Relaxed surfaces of LaPd2Y (Amm2)

Miller indices refer to the conventional cell with roughly a = 4.5 Å, b = 3.8 Å, c = 10.7 Å. A slab's termination, or an adsorbate's site, needn't be the most stable one. Unless it was free, the lattice is the bulk crystal's, which may come from another functional.

A (001) slab (2 La, 4 Pd and 2 Y atoms), relaxed in RPBE with the first 4 atoms held:
8
Lattice="3.8845 0 0 0 4.7078 0 0 0 24.0913" pbc="T T F"
La 0 0 6.652
Pd 1.942 2.354 7.25
Pd 1.942 0 9.045
Y 0 2.354 9.55
La 1.942 0 12.059
Pd 0 2.354 12.657
Pd 0 0 14.52
Y 1.942 2.354 14.925

A (001) slab with N added as an adsorbate (4 La, 1 N, 8 Pd and 4 Y atoms), relaxed in RPBE with the first 8 atoms held:
17
Lattice="3.8845 4.7078 0 -3.8845 4.7078 0 0 0 24.0913" pbc="T T F"
La 0 0 6.652
La 0 4.708 6.652
Pd -1.942 2.354 7.25
Pd 1.942 2.354 7.25
Pd -1.942 4.708 9.045
Pd 1.942 4.708 9.045
Y 0 2.354 9.55
Y 0 7.062 9.55
La 1.943 4.708 12.078
La -1.934 4.708 12.161
Pd 0.005 2.348 12.645
Pd 0.005 7.068 12.645
N -1.913 4.708 14.577
Pd 0.422 4.708 14.592
Pd 3.44 4.708 14.598
Y -1.955 2.586 15.038
Y -1.955 6.829 15.038

A (001) slab with N added as an adsorbate (4 La, 1 N, 8 Pd and 4 Y atoms), relaxed in RPBE with the first 8 atoms held:
17
Lattice="3.8845 4.7078 0 -3.8845 4.7078 0 0 0 24.0913" pbc="T T F"
Y -1.942 2.354 6.689
Y 1.942 2.354 6.689
Pd 0 0 7.096
Pd 0 4.708 7.096
Pd 0 2.354 8.958
Pd 0 7.062 8.958
La -1.942 4.708 9.55
La 1.942 4.708 9.55
Y -0.002 7.062 12.031
Y -0.004 2.354 12.231
Pd -1.942 4.706 12.58
Pd 1.942 4.71 12.58
Pd -1.539 7.062 14.426
Pd 1.534 7.062 14.424
N 0.03 2.354 14.494
La -0.008 0.186 15.147
La -0.008 4.522 15.147

A (001) slab (4 La, 8 Pd and 4 Y atoms), relaxed in RPBE with the first 8 atoms held:
16
Lattice="3.8845 4.7078 0 -3.8845 4.7078 0 0 0 24.0913" pbc="T T F"
La 0 0 6.652
La 0 4.708 6.652
Pd -1.942 2.354 7.25
Pd 1.942 2.354 7.25
Pd -1.942 4.708 9.045
Pd 1.942 4.708 9.045
Y 0 2.354 9.55
Y 0 7.062 9.55
La -1.942 4.708 12.052
La 1.942 4.708 12.057
Pd 0 2.354 12.662
Pd 0 7.062 12.662
Pd 0.006 4.708 14.522
Pd 3.877 4.708 14.521
Y -1.943 2.366 14.93
Y -1.943 7.049 14.93
